Relaxed surfaces of Ba13Bi11O36 (P-1)

Miller indices refer to the conventional cell with roughly a = 10.8 Å, b = 10.9 Å, c = 10.9 Å, alpha = 60.0°, beta = 70.2°, gamma = 80.3°. A slab's termination, or an adsorbate's site, needn't be the most stable one. Unless it was free, the lattice is the bulk crystal's, which may come from another functional.

A (-221) slab (52 Ba, 44 Bi and 144 O atoms), relaxed in r2SCAN with the first 90 atoms held:
240
Lattice="16.4528 0 0 3.5736 18.154 0 0 0 29.1149" pbc="T T F"
Bi 15.245 15.931 12.231
Bi 12.94 3.81 12.294
Ba 14.092 9.87 12.262
Ba 5.787 2.041 12.693
O 14.96 4.712 12.734
O 6.166 5.422 12.652
Ba 6.978 8.092 12.682
O 16.331 10.849 12.742
O 7.455 11.37 12.684
Ba 8.221 14.107 12.71
O 8.624 17.371 12.684
O 16.207 13.898 12.848
O 17.213 16.984 12.774
O 14.967 7.654 13.015
Bi 15.206 0.263 13.131
O 13.748 1.861 13.061
Bi 16.429 6.228 13.133
Bi 17.67 12.348 13.109
O 3.76 16.812 13.214
O 1.43 4.679 13.263
O 9.114 1.051 13.395
O 2.729 10.865 13.43
O 16.747 1.702 13.522
Ba 9.464 4.493 13.473
O 10.052 7.209 13.507
O 17.951 7.708 13.464
Ba 10.571 10.623 13.515
O 11.353 13.378 13.508
O 19.132 13.839 13.488
Ba 11.762 16.564 13.52
Bi 2.305 2.682 13.925
Bi 4.685 14.806 13.943
Bi 3.492 8.776 13.962
Ba 11.679 0.834 14.372
O 4.3 3.749 14.423
O 12.198 4.248 14.38
Ba 12.786 6.964 14.414
O 5.503 9.756 14.365
Ba 14.061 13.048 14.367
O 6.691 15.773 14.398
O 14.47 16.234 14.378
O 3.068 0.592 14.457
O 13.137 10.406 14.491
O 4.367 6.778 14.623
O 5.611 12.8 14.673
Bi 5.821 5.23 14.753
O 8.502 9.597 14.826
Bi 7.044 11.194 14.756
Bi 8.153 17.264 14.778
O 7.283 3.803 14.871
O 9.616 15.713 15.039
O 5.919 0.608 15.145
O 8.611 12.628 15.113
O 14.795 0.087 15.203
Ba 15.272 3.365 15.204
O 16.084 6.036 15.235
O 7.29 6.745 15.152
Ba 16.463 9.417 15.194
O 17.2 12.241 15.203
Ba 17.602 15.505 15.177
Ba 8.158 1.587 15.624
Bi 9.31 7.647 15.593
Bi 10.579 13.681 15.655
O 1.521 3.087 16.046
O 2.69 9.087 16.046
O 3.805 15.292 16.014
Ba 4.617 17.963 16.044
O 10.396 2.566 16.104
Ba 2.287 5.823 16.072
O 11.279 8.7 16.135
Ba 3.426 11.911 16.054
O 12.599 14.583 16.096
O 10.273 5.615 16.21
O 11.387 11.731 16.422
O 12.606 17.524 16.377
Bi 11.736 4.064 16.47
Bi 12.845 10.134 16.493
Bi 14.069 16.098 16.495
O 14.279 8.528 16.575
O 15.523 14.55 16.625
O 13.248 2.582 16.791
O 13.198 5.555 16.85
O 6.753 10.922 16.757
Ba 7.103 14.364 16.835
O 15.59 17.579 16.825
Ba 4.637 2.34 16.877
O 5.419 5.094 16.87
Ba 5.828 8.28 16.882
O 14.386 11.572 16.884
O 7.692 17.08 16.868
O 13.838 10.864 7.531
O 14.319 1.642 7.729
O 12.569 4.821 7.884
Bi 16.57 15.597 7.965
O 16.208 7.872 8.11
Bi 14.061 3.553 8.209
Bi 15.207 9.615 8.244
Ba 16.367 0.014 8.531
O 15.69 4.629 8.682
O 7.916 4.524 8.832
O 9.102 10.568 8.802
O 17.454 13.949 8.782
O 10.166 16.68 8.805
Ba 8.22 8.022 8.858
Ba 9.356 14.096 8.888
Ba 7.013 1.969 8.954
Bi 17.639 6.079 9.034
O 17.767 16.875 8.996
Bi 18.821 12.118 9.055
O 16.526 10.787 9.244
O 9.566 1.449 9.382
O 10.678 7.477 9.421
Ba 11.7 10.389 9.4
O 11.85 13.759 9.391
Ba 10.44 4.369 9.487
O 15.16 15.554 9.475
Ba 12.698 16.407 9.546
O 1.619 1.362 9.712
Bi 3.327 2.533 9.742
O 2.754 7.298 9.811
Bi 4.55 8.582 9.776
O 14.021 9.025 9.78
O 3.968 13.308 9.764
Bi 5.73 14.598 9.76
O 4.545 16.313 9.827
O 2.126 4.374 9.916
O 3.324 10.342 10.002
Ba 14.023 6.542 10.093
O 6.225 6.832 10.13
O 4.946 0.79 10.216
O 13.604 3.215 10.181
O 7.42 12.84 10.208
Ba 15.33 12.934 10.192
Ba 12.954 0.621 10.281
O 6.513 9.823 10.317
O 5.405 3.745 10.385
O 7.719 15.829 10.353
Bi 7.019 4.991 10.63
Bi 8.216 10.995 10.604
Bi 9.338 17.093 10.641
O 16.64 6.439 10.901
O 18.022 12.487 11.005
Ba 18.869 15.301 10.992
O 15.482 0.496 11.09
Ba 16.477 3.104 11.077
Ba 17.705 9.192 11.083
O 7.623 0.018 11.165
O 8.836 5.999 11.227
O 10.058 12.113 11.19
Bi 9.394 1.365 11.421
O 8.015 3.071 11.422
O 9.066 9.116 11.358
O 13.062 11.991 11.442
Bi 11.712 13.526 11.427
O 10.361 15.245 11.415
Bi 10.499 7.443 11.464
O 14.298 17.831 11.513
O 11.846 5.781 11.603
Ba 5.869 17.734 11.7
O 10.966 2.741 11.773
Ba 3.585 5.618 11.832
Ba 4.81 11.673 11.823
O 3.136 2.451 11.871
O 4.323 8.403 11.874
O 11.876 8.854 11.93
O 5.524 14.431 11.881
O 13.252 14.931 11.891
Bi 13.999 0.565 17.282
Bi 15.173 6.582 17.281
Bi 16.408 12.619 17.289
O 15.981 1.508 17.537
O 17.109 7.591 17.475
Ba 9.37 10.643 17.633
O 18.328 13.664 17.571
O 8.414 7.784 17.717
O 17.236 10.643 17.734
O 9.39 13.648 17.725
Ba 8.07 4.817 17.754
O 18.525 16.777 17.765
Ba 10.424 17.034 17.84
O 7.138 1.847 17.92
O 16.138 4.64 17.929
Bi 3.447 15.108 18.047
Bi 1.032 2.94 18.069
Bi 2.197 9.007 18.097
O 2.417 1.257 18.215
O 3.497 7.234 18.239
O 4.794 13.576 18.227
O 5.049 16.59 18.339
O 2.703 4.324 18.364
O 11.433 3.881 18.522
O 12.464 9.873 18.606
O 3.725 10.309 18.598
O 13.682 15.726 18.647
Ba 11.726 7.2 18.664
Ba 13.007 13.136 18.694
Ba 10.815 1.167 18.92
Bi 6.941 17.443 18.938
Bi 4.557 5.329 18.985
O 15.94 12.997 19.247
O 4.989 0.477 19.3
O 13.692 0.859 19.293
O 6.18 6.501 19.298
O 14.769 7.004 19.254
Ba 6.035 11.555 19.329
O 7.736 15.523 19.326
Ba 16.456 15.767 19.311
Ba 15.144 9.804 19.368
O 5.291 3.461 19.454
Ba 13.897 3.673 19.573
O 9.543 5.893 19.746
O 9.954 9.149 19.693
O 6.602 9.231 19.676
O 8.472 0.018 19.75
O 8.878 3.145 19.788
O 10.658 12.201 19.784
Bi 9.373 13.942 19.751
Ba 16.331 0.047 19.922
Bi 7.171 1.873 19.94
Ba 17.548 6.139 19.908
Bi 8.235 7.891 19.861
O 10.907 15.202 19.894
O 19.382 15.225 20.046
O 0.681 2.797 20.095
O 18.075 8.767 20.066
Ba 2.42 12.284 20.068
Bi 10.639 4.323 20.436
Ba 3.312 2.275 20.649
Ba 4.458 8.297 20.643
Bi 11.616 10.523 20.648
O 13.512 11.363 20.597
O 7.821 13.072 20.64
Bi 13.031 16.508 20.566
O 14.899 17.293 20.616
O 12.289 5.503 20.666
O 3.568 5.77 20.746
O 5.991 17.83 20.733
O 11.557 2.661 21.04
Ba 5.546 14.658 20.955
O 4.515 12.469 21.122

A (100) slab (26 Ba, 22 Bi and 72 O atoms), relaxed in r2SCAN with the first 63 atoms held:
120
Lattice="10.6912 0 0 -5.2803 9.3408 0 0 0 35.8601" pbc="T T F"
Bi 7.144 0.029 12.917
Bi 1.769 3.136 12.938
Bi -3.529 6.253 12.927
O 0.649 1.519 14.04
O 5.868 4.648 13.951
O 0.65 7.782 14.048
Ba 3.572 6.224 14.149
O 3.794 8.902 14.051
Ba 3.565 0.008 14.207
O 3.598 2.716 14.23
Ba 8.893 3.104 14.157
O -1.702 5.832 14.305
O 6.443 1.667 14.397
O 1.181 4.805 14.364
O -4.122 7.886 14.393
Bi 5.308 3.186 15.407
Bi 0.071 6.292 15.439
Bi 5.396 9.337 15.404
O 9.473 1.364 16.329
O 4.107 4.642 16.435
O -1.019 7.813 16.503
O 6.91 3.714 16.564
O 1.845 6.779 16.577
Ba 7.047 0.09 16.692
O 1.658 0.402 16.688
Ba 1.824 3.161 16.709
Ba -3.497 6.375 16.72
O 4.678 1.694 16.834
O 4.807 7.795 16.779
O -0.371 4.894 16.859
Bi 3.582 6.27 17.905
Bi 3.553 0.061 18.004
Ba -1.778 3.165 17.955
O 7.506 1.436 19.05
O 2.457 4.637 19.076
O -2.952 7.876 19.13
Ba 5.311 3.17 19.2
O 5.478 5.928 19.221
Ba 0.088 6.24 19.217
Ba 5.351 9.296 19.189
O 0.225 2.616 19.345
O 0.01 8.893 19.332
O 2.874 7.858 19.406
O 3.028 1.689 19.474
O -2.338 4.966 19.58
Bi 7.065 0.039 20.47
Bi 1.827 3.144 20.502
Bi -3.541 6.334 20.505
O 5.954 1.525 21.545
O 0.692 4.663 21.512
O 5.977 7.785 21.516
O 8.838 0.498 21.604
O 3.537 3.615 21.679
Ba 3.57 6.323 21.702
Ba 3.563 0.107 21.76
Ba -1.757 3.226 21.752
O 6.487 4.812 21.869
O -1.94 6.769 21.859
O 1.205 7.89 21.861
O 1.267 1.682 21.959
Bi -0.027 0.077 22.982
Bi 5.366 3.194 22.971
Bi -0.009 6.301 22.993
Ba 0.038 0.027 7.842
Bi 0.025 6.293 8.121
O 3.919 7.977 9.021
O 4.242 1.456 9.176
O -0.385 1.966 9.179
O -1.219 5.065 9.181
O 1.665 5.728 9.191
O -3.384 8.66 9.168
O 7.289 2.991 9.264
O 4.521 4.854 9.319
Ba 6.926 0.379 9.42
Ba 2.216 3.151 9.402
Ba 6.932 5.89 9.379
O -0.311 7.876 9.372
Bi -1.68 3.167 10.339
Bi 3.539 6.349 10.32
Bi -1.753 9.299 10.363
O 2.38 1.409 11.454
O 5.322 6.687 11.492
O 2.392 7.673 11.471
O 5.27 0.398 11.618
O 8.369 1.517 11.582
Ba 5.346 3.183 11.564
O -0.087 3.544 11.641
O 7.851 4.543 11.571
Ba 0.008 0.051 11.706
O 2.915 4.748 11.663
Ba 0.048 6.263 11.764
O -2.249 7.8 11.75
O 7.275 2.786 24.007
O 4.059 7.859 23.959
Ba 7.105 0.092 24.064
O 4.253 1.655 24.098
O 1.843 5.972 24.147
O -0.551 8.124 24.15
O -0.752 1.743 24.209
O -1.093 4.813 24.265
O -3.533 9.103 24.339
Ba 1.787 3.159 24.409
O 4.684 4.796 24.375
Ba 7.136 6.283 24.614
Bi 3.666 0.043 25.5
Bi 8.831 3.07 25.504
Bi 3.523 6.399 25.461
O 2.021 7.75 26.424
O 5.537 0.744 26.53
O 2.688 1.541 26.492
O -0.109 3.235 26.538
O 7.535 4.261 26.501
O 5.173 6.985 26.481
Ba 0.352 0.292 26.649
O 8.454 1.128 26.564
O 2.763 4.868 26.581
Ba 0.043 5.876 26.602
O -2.014 7.721 26.586
Ba 4.943 3.384 26.664
Bi 7.098 0.041 27.653

A (100) slab (39 Ba, 33 Bi and 108 O atoms), relaxed in r2SCAN with the first 62 atoms held:
180
Lattice="10.6912 0 0 -5.2803 9.3408 0 0 0 45.9147" pbc="T T F"
Bi 3.582 6.27 17.905
Bi 3.553 0.061 18.004
Ba -1.778 3.165 17.955
O 7.506 1.436 19.05
O 2.457 4.637 19.076
O -2.952 7.876 19.13
Ba 5.311 3.17 19.2
O 5.478 5.928 19.221
Ba 0.088 6.24 19.217
Ba 5.351 9.296 19.189
O 0.225 2.616 19.345
O 0.01 8.893 19.332
O 2.874 7.858 19.406
O 3.028 1.689 19.474
O -2.338 4.966 19.58
Bi 7.065 0.039 20.47
Bi 1.827 3.144 20.502
Bi -3.541 6.334 20.505
O 5.954 1.525 21.545
O 0.692 4.663 21.512
O 5.977 7.785 21.516
O 8.838 0.498 21.604
O 3.537 3.615 21.679
Ba 3.57 6.323 21.702
Ba 3.563 0.107 21.76
Ba -1.757 3.226 21.752
O 6.487 4.812 21.869
O -1.94 6.769 21.859
O 1.205 7.89 21.861
O 1.267 1.682 21.959
Bi -0.027 0.077 22.982
Bi 5.366 3.194 22.971
Bi -0.009 6.301 22.993
O 4.09 7.814 24.005
O 4.152 1.606 24.103
O 7.297 2.726 24.105
O -1.129 4.684 24.095
Ba 7.074 0.048 24.204
Ba 7.115 6.27 24.212
Ba 1.787 3.173 24.262
O 1.82 5.881 24.285
O -0.62 1.71 24.448
O -0.597 7.971 24.419
O -3.48 8.997 24.36
O 4.665 4.832 24.451
Bi 3.573 0.116 25.493
Bi 8.898 3.162 25.459
Bi 3.53 6.351 25.462
O 7.695 4.53 26.384
O 2.329 7.807 26.489
O 5.347 0.603 26.632
O 2.483 1.637 26.558
O 5.132 6.879 26.619
Ba 5.269 3.256 26.747
O -0.12 3.568 26.743
Ba 0.006 0.199 26.774
O 8.309 1.62 26.834
Ba 0.046 6.326 26.764
O 2.9 4.859 26.888
O -2.149 8.06 26.914
Bi 7.084 0.094 27.96
Ba -3.556 6.33 28.009
Ba -5.259 9.334 7.832
Bi 0.025 6.267 8.122
O -0.41 1.947 9.134
O 3.903 7.973 9.054
O 4.233 1.457 9.227
O -1.219 5.05 9.195
O 1.661 5.709 9.205
O -3.39 8.668 9.165
O 7.274 2.982 9.294
O 4.531 4.855 9.307
O -0.314 7.87 9.349
Ba 6.941 0.343 9.446
Ba 2.167 3.122 9.438
Ba 6.951 5.907 9.431
Bi -1.676 3.135 10.338
Bi 3.539 6.322 10.329
Bi -1.756 9.27 10.372
O 2.38 1.357 11.508
Ba 5.351 3.156 11.51
O 5.314 6.656 11.509
O 2.389 7.617 11.511
O 5.271 0.359 11.638
O 8.376 1.486 11.576
O -0.041 3.491 11.59
O 7.889 4.514 11.614
Ba 10.686 0.007 11.722
O 2.925 4.694 11.653
O -2.257 7.746 11.719
Ba 0.04 6.213 11.764
Bi 7.113 0.005 12.953
Bi 1.792 3.097 12.968
Bi 7.165 6.191 12.984
O 5.809 4.639 13.879
O 0.578 1.552 14.046
O 0.6 7.794 14.037
Ba 8.887 3.084 14.113
Ba 3.547 6.197 14.093
O 3.804 8.854 14.055
O 3.603 2.675 14.219
Ba -1.726 9.321 14.152
O 6.474 1.691 14.345
O 1.133 4.835 14.294
O -1.706 5.817 14.303
O -4.095 7.922 14.379
Bi 5.319 3.187 15.386
Bi 5.386 9.337 15.412
Bi 0.07 6.29 15.451
O 9.429 1.351 16.32
O 4.115 4.632 16.393
O 6.967 3.748 16.464
O 1.851 6.786 16.532
O -1.035 7.778 16.493
Ba 7.049 0.09 16.707
O 1.637 0.437 16.676
Ba 1.832 3.158 16.73
Ba -3.501 6.396 16.746
O 4.739 1.713 16.822
O 4.833 7.802 16.793
O -0.333 4.871 16.861
Bi 1.767 3.239 28.06
Ba 8.867 3.106 29.226
O 5.685 4.672 29.157
Ba 3.581 0.073 29.278
O 0.57 1.716 29.252
Ba 3.534 6.363 29.28
O 0.702 7.838 29.252
O 3.716 9.122 29.253
O 6.389 1.76 29.363
O 3.508 2.757 29.388
O -1.547 5.782 29.388
O 1.258 4.887 29.512
O -4.101 8.156 29.622
Bi 5.285 3.191 30.49
Bi -0.052 0.142 30.575
Bi 0.038 6.28 30.577
O 9.391 1.562 31.538
O 7.028 3.618 31.636
O -1.115 7.778 31.624
Ba 7.047 0.109 31.745
O 4.146 4.69 31.714
O 4.615 7.716 31.724
O 4.69 1.635 31.778
Ba 1.789 3.237 31.833
Ba -3.559 6.369 31.832
O 1.837 6.721 31.792
O 1.456 0.494 31.99
O -0.488 4.794 31.989
Bi 3.488 0.098 33.045
Bi -1.787 3.186 33
Bi 3.574 6.377 33.002
O 7.52 1.658 34.008
O 5.405 6.02 34.043
O 2.966 2.124 34.096
Ba 5.361 3.289 34.063
O -2.636 4.92 34.216
O 2.474 5.031 34.2
O 0.102 9.077 34.179
O 3.023 7.985 34.32
O 0.026 2.911 34.424
Ba 0.002 6.287 34.437
O -2.868 7.95 34.421
Ba 0.011 0.079 34.746
Bi 7.028 0.207 35.475
Bi 1.918 3.15 35.56
Bi 7.08 6.212 35.568
O 8.687 0.771 36.497
O 5.526 1.502 36.475
O 3.785 3.867 36.537
O 1.631 1.431 36.595
O 6.673 4.231 36.589
O 0.951 4.629 36.564
O -1.849 6.281 36.611
Ba 3.212 6.492 36.625
O 5.796 7.354 36.619
O 1.048 7.97 36.569
Ba -1.434 3.447 36.681
Ba -1.661 8.915 36.724
Bi 5.322 3.149 37.681

A (001) slab (26 Ba, 22 Bi and 72 O atoms), relaxed in r2SCAN with the first 65 atoms held:
120
Lattice="10.69 0 0 1.8658 10.6324 0 0 0 33.8203" pbc="T T F"
O 3.529 9.369 12.309
Bi 7.274 6.129 12.497
O 2.832 4.485 12.611
O 11.678 7.727 12.578
O 10.955 2.899 12.661
Ba 5.416 2.74 12.889
O 6.34 7.948 13.156
Bi 5.528 10.054 13.209
O 2.858 1.569 13.408
Ba 3.719 6.812 13.603
O 8.174 1.743 13.832
O 8.85 6.531 13.861
O 5.615 0.241 13.986
Bi 1.854 3.377 14.026
O 6.225 5.106 14.066
Ba 0.074 0.011 14.3
O 11.514 5.128 14.695
Bi 10.811 7.319 14.697
O 10.108 9.511 14.7
Ba 8.992 3.996 15.095
O 4.707 9.533 15.329
Bi 7.213 0.629 15.369
O 3.451 3.765 15.409
O 2.082 8.108 15.534
O 0.892 2.263 15.563
Ba 7.213 7.827 15.792
O 6.208 2.437 15.987
Bi 5.404 4.585 16.186
O 4.592 6.691 16.239
Ba 3.651 1.267 16.506
O 8.801 1.107 16.734
O 9.944 6.912 16.817
O 8.1 10.154 16.784
Bi 3.658 8.51 16.898
O 7.403 5.27 17.086
Ba 1.859 5.161 17.287
O 2.715 10.35 17.483
Bi 10.795 1.839 17.659
O 9.999 3.992 17.752
Ba 10.874 9.194 18
O 4.594 4.29 18.259
O 5.133 8.84 18.272
Bi 9.036 5.765 18.399
O 2.522 7.511 18.415
O 2.039 2.668 18.52
Ba 7.21 2.464 18.67
O 4.67 1.494 19.105
O 8.04 7.392 19.124
Ba 7.288 9.759 19.115
Ba 5.5 6.422 19.559
O 10.671 6.218 19.709
O 10.188 1.375 19.815
Bi 3.674 3.121 19.83
O 7.577 0.045 19.957
O 8.117 4.595 19.97
Ba 3.702 10.325 20.229
O 2.711 4.894 20.477
Bi 1.915 7.047 20.57
O 11.861 9.168 20.746
Ba 10.851 3.725 20.942
O 5.307 3.616 21.143
Bi 9.053 0.376 21.331
O 2.767 1.974 21.412
O 6.476 9.365 21.445
O 3.909 7.779 21.495
Bi 10.607 3.683 8.143
O 6.637 1.702 8.188
O 6.783 6.591 8.48
Ba 8.807 0.035 8.563
Bi 8.663 7.367 8.81
O 9.537 5.26 8.939
O 8.017 9.568 9.142
O 9.516 2.372 9.294
Ba 7.145 4.121 9.365
O 1.365 3.811 9.543
O 2.691 10.062 9.46
Bi 5.547 0.86 9.672
Ba 5.349 8.178 9.967
O 10.786 8.531 9.962
Ba 3.565 4.867 10.068
O 4.534 2.579 10.161
O 2.932 7.167 10.47
Ba 1.813 1.432 10.785
O 8.401 7.123 10.94
Bi 1.895 8.865 10.947
O 6.047 10.52 11.004
O 7.002 1.207 11.095
O 5.685 5.722 11.243
Ba 10.781 5.503 11.424
O 9.797 0.055 11.795
Bi 9.001 2.101 11.803
O 8.201 4.308 11.959
Ba 9.189 9.361 12.12
Ba 9.015 7.603 21.676
O 8.06 2.304 21.88
Bi 7.297 4.312 21.96
O 6.562 6.299 22.045
O 1.176 6.634 22.515
O 10.507 0.781 22.696
Ba 5.434 1.151 22.67
O 9.19 5.119 22.693
O 9.701 9.918 22.74
Bi 5.502 8.36 22.927
Ba 3.801 4.914 23.109
O 4.391 10.064 23.339
O 1.031 3.689 23.457
Bi 2.042 1.72 23.565
O 6.598 3.896 23.813
Ba 2.016 8.886 23.839
O 3.807 2.544 24.087
O 7.331 8.513 24.066
Bi 10.664 5.379 24.274
O 4.703 7.104 24.32
Ba 8.769 2.113 24.644
O 9.749 7.488 24.726
Bi 9.227 9.495 24.756
O 6.519 0.655 25.031
Ba 7.276 6.086 25.113
O 11.065 10.116 25.387
O 9.322 4.463 25.541

A (11-2) slab (52 Ba, 44 Bi and 144 O atoms), relaxed in r2SCAN with the first 92 atoms held:
240
Lattice="13.8172 0 0 1.5908 24.0534 0 0 0 28.4601" pbc="T T F"
O 6.332 17.288 12.013
Bi 12.623 19.457 11.951
Ba 9.768 6.696 12.1
O 7.787 20.233 12.081
O 6.775 7.611 12.162
Bi 8.498 18.031 12.206
Ba 5.551 5.229 12.289
O 11.678 14.438 12.342
O 9.095 15.839 12.266
O 10.605 18.823 12.33
O 8.464 4.28 12.411
O 12.296 4.967 12.432
Ba 1.467 3.971 12.541
Bi 4.353 16.686 12.471
O 14.65 12.904 12.653
Ba 13.98 15.302 12.694
O 13.311 17.7 12.735
Ba 11.086 2.58 12.846
Bi 9.79 13.918 12.917
O 0.256 1.584 12.956
O 4.088 2.271 12.976
O 2.465 16.166 13.045
Ba 7.002 1.322 13.099
O 3.538 11.781 13.057
O 5.049 14.765 13.121
Bi 5.646 12.573 13.181
O 7.368 22.994 13.226
O 6.356 10.372 13.306
Ba 4.375 23.908 13.287
Bi 1.52 11.147 13.436
O 7.811 13.316 13.375
O 11.04 23.588 13.495
O 11.818 7.634 13.65
O 9.035 9.031 13.58
O 10.452 11.973 13.56
Ba 14.051 22.59 13.607
Bi 11.202 9.804 13.672
Ba 9.879 21.132 13.797
O 0.727 6.301 13.891
O 13.341 10.494 13.887
O 12.666 20.306 13.917
O 2.651 20.793 13.942
Bi 7.003 8.449 14.014
Ba 5.727 19.855 14.013
O 3.508 4.922 14.243
Bi 2.863 7.101 14.204
O 2.218 9.28 14.165
Bi 12.54 5.753 14.394
Ba 1.59 18.401 14.395
O 6.202 3.708 14.522
O 4.998 7.901 14.518
O 4.666 17.462 14.466
O 8.467 17.95 14.492
Ba 11.255 17.124 14.612
Bi 8.34 4.398 14.737
O 9.091 2.229 14.849
O 10.507 5.171 14.829
O 7.725 6.568 14.759
Ba 7.083 15.665 14.802
O 10.093 14.668 14.913
O 11.732 0.886 15.034
Bi 4.205 3.055 14.972
O 13.187 3.83 15.103
Ba 2.941 14.347 15.121
Bi 13.897 1.629 15.227
O 13.765 15.262 15.183
Ba 12.541 12.88 15.31
O 2.268 23.49 15.287
O 2.187 2.421 15.351
O 1.637 11.931 15.432
O 4.851 22.089 15.363
Bi 9.752 0.284 15.492
O 5.469 12.618 15.453
Ba 8.457 11.622 15.563
O 7.823 20.556 15.674
Ba 7.153 22.953 15.715
O 4.893 1.298 15.756
Ba 4.259 10.231 15.867
Bi 2.963 21.569 15.938
O 7.246 9.235 15.977
O 11.078 9.923 15.998
Ba 13.992 8.973 16.12
O 10.528 19.432 16.079
O 12.039 22.417 16.142
O 9.455 23.817 16.066
O 12.767 6.591 16.247
Bi 12.636 20.224 16.202
Ba 9.774 7.506 16.308
O 13.346 18.023 16.327
O 14.801 20.967 16.396
O 2.623 7.185 16.517
Bi 8.51 18.798 16.458
O 2.865 5.279 8.101
Ba 5.37 4.378 8.413
Bi 13.778 14.253 8.372
O 8.339 2.585 8.542
O 4.249 1.979 8.682
Ba 1.659 3.186 8.694
O 7.718 12.737 8.679
O 9.337 15.159 8.809
Ba 10.955 1.712 8.876
Bi 9.716 13.165 8.91
O 0.085 0.018 9.012
Ba 6.913 0.575 9.02
O 10.5 11.288 8.976
Bi 5.605 11.773 9.03
O 11.652 23.388 9.031
O 11.863 13.936 9.109
Bi 1.511 10.356 9.229
Ba 4.275 22.986 9.35
Ba 7.068 7.73 9.388
O 0.841 12.721 9.407
O 6.768 21.477 9.437
Bi 11.186 9.038 9.478
O 2.233 8.278 9.619
O 3.178 20.539 9.606
Ba 13.986 21.954 9.553
O 13.317 9.8 9.703
O 3.59 11.279 9.685
O 7.429 5.228 9.772
O 4.85 6.539 9.776
O 14.144 15.663 9.833
Ba 9.924 20.243 9.794
Bi 2.816 6.342 9.88
O 6.293 10.063 9.885
O 12.377 18.875 9.97
O 9.247 8.429 10.146
O 8.554 18.114 10.087
Ba 5.75 19.123 10.066
O 13.272 2.698 10.213
O 10.471 3.976 10.249
Bi 12.462 5.079 10.251
O 0.922 5.442 10.343
Ba 11.144 16.316 10.266
Ba 1.691 17.757 10.256
Bi 8.408 3.566 10.392
O 11.878 7.091 10.375
Ba 7.182 14.985 10.451
O 3.977 16.263 10.472
O 3.498 4.042 10.636
O 2.199 1.333 10.748
O 4.788 0.042 10.765
Bi 4.205 2.094 10.782
O 6.249 2.671 10.793
O 5.666 12.882 10.848
O 9.119 22.691 10.801
Ba 2.936 13.465 10.903
Bi 13.868 0.833 10.953
Ba 12.547 12.043 11.025
O 9.403 13.145 10.983
O 8.955 1.594 11.124
Bi 11.233 23.489 11.169
O 11.855 0.185 11.298
O 11.919 21.389 11.344
O 1.555 10.348 11.444
Ba 8.447 10.644 11.358
Bi 7.135 22.147 11.375
Ba 4.257 9.369 11.541
O 11.246 9.807 11.5
O 14.647 20.127 11.514
O 2.324 22.913 11.597
Ba 13.968 8.088 11.741
Bi 2.947 20.768 11.727
O 5.078 21.57 11.824
O 3.03 6.8 11.981
O 3.733 18.737 12.008
O 3.634 19.472 16.479
O 2.324 16.643 16.608
Bi 4.393 17.488 16.639
Ba 5.608 6.178 16.678
O 5.023 15.365 16.651
O 6.482 18.016 16.711
O 8.143 4.472 16.87
Ba 1.363 4.783 16.865
O 9.261 16.755 16.939
O 4.384 3.869 17.013
O 7.766 14.127 16.986
Bi 9.847 14.755 17.089
Bi 14.006 16.105 17.056
Ba 11.231 3.536 17.185
O 10.476 12.768 17.153
O 11.865 15.513 17.322
O 10.044 1.13 17.417
Ba 6.983 2.074 17.404
Bi 5.652 13.35 17.426
O 13.773 1.68 17.47
O 2.285 9.871 17.591
O 13.112 11.551 17.552
O 3.574 13.001 17.608
Ba 2.721 0.75 17.678
Bi 1.559 11.909 17.654
O 14.674 14.239 17.822
O 6.543 11.556 17.918
O 3.486 22.172 17.851
O 4.853 8.587 17.974
Bi 11.198 10.561 18.015
O 7.745 7.136 18.083
O 9.075 10.235 18.071
Bi 7.1 9.207 18.16
Ba 10.074 22.077 18.241
Ba 14.01 23.305 18.226
O 12.409 20.177 18.273
Bi 2.946 7.875 18.402
O 11.935 8.769 18.427
O 7.445 22.66 18.441
O 8.619 19.13 18.477
Ba 5.769 20.562 18.502
O 13.284 4.324 18.635
O 10.253 5.794 18.575
Ba 11.308 17.948 18.595
O 4.442 17.422 18.699
Ba 1.579 19.349 18.704
O 2.189 3.115 18.838
Bi 8.358 5.142 18.812
Ba 7.121 16.435 18.785
O 3.69 5.992 18.86
O 4.879 1.533 18.991
Ba 3.146 15.235 19.015
O 13.99 16.876 18.967
Bi 4.162 3.841 19.147
O 9.088 3.169 19.228
O 6.447 4.626 19.225
O 1.136 7.639 19.187
Ba 12.355 13.708 19.245
O 9.695 14.827 19.167
Ba 12.632 6.648 19.339
O 5.799 14.249 19.272
O 7.764 0.533 19.44
Bi 9.747 1.164 19.499
Bi 13.886 2.488 19.457
Ba 8.519 12.483 19.454
O 0.917 0.149 19.717
O 11.697 1.817 19.654
O 11.005 11.655 19.748
O 11.844 23.267 19.691
O 15.046 21.566 19.852
Bi 3.137 22.274 19.98
O 5.157 22.882 20.011
O 3.788 20.34 20.097
Bi 7.123 23.913 20.055
